Relaxed structures: HfMn4In

One point defect at a time was put into HfMn4In: In vacancy; In-on-Hf antisite. The perfect cell has 24 atoms. Its lattice was held, and the atoms relaxed.

HfMn4In (F-43m), spin-polarized, relaxed in PBEsol:
{"group": "F-43m", "cell": {"a": 6.848}, "sites": [["Hf", "4a", 0, 0, 0], ["In", "4d", 0.25, 0.25, 0.75], ["Mn", "16e", 0.1241, 0.1241, 0.3759]]}

A neutral In vacancy in HfMn4In (F-43m), 24-atom cell, spin-polarized, relaxed in PBEsol:
{"group": "P-43m", "cell": {"a": 6.848}, "sites": [["Hf", "4e", 0.2594, 0.2594, 0.7406], ["In", "3d", 0, 0, 0.5], ["Mn", "4e", 0.1253, 0.1253, 0.1253], ["Mn", "12i", 0.1275, 0.3743, 0.3743]]}

A neutral In vacancy in HfMn4In (F-43m), 24-atom cell, spin-polarized, relaxed in r2SCAN (doubtful):
{"group": "P-43m", "cell": {"a": 7.417}, "sites": [["Hf", "4e", 0.249, 0.249, 0.751], ["In", "3d", 0, 0, 0.5], ["Mn", "4e", 0.1234, 0.1234, 0.1234], ["Mn", "12i", 0.1212, 0.375, 0.375]]}

A neutral In-on-Hf antisite in HfMn4In (F-43m), 24-atom cell, spin-polarized, relaxed in PBEsol:
{"group": "P-43m", "cell": {"a": 6.848}, "sites": [["Hf", "3c", 0, 0.5, 0.5], ["In", "1a", 0, 0, 0], ["In", "4e", 0.2516, 0.2516, 0.7484], ["Mn", "4e", 0.3758, 0.3758, 0.3758], ["Mn", "12i", 0.1245, 0.1245, 0.3764]]}

A neutral In-on-Hf antisite in HfMn4In (F-43m), 24-atom cell, spin-polarized, relaxed in r2SCAN (doubtful):
{"group": "P-43m", "cell": {"a": 7.417}, "sites": [["Hf", "3c", 0, 0.5, 0.5], ["In", "1a", 0, 0, 0], ["In", "4e", 0.254, 0.254, 0.746], ["Mn", "4e", 0.3747, 0.3747, 0.3747], ["Mn", "12i", 0.1291, 0.1291, 0.3789]]}
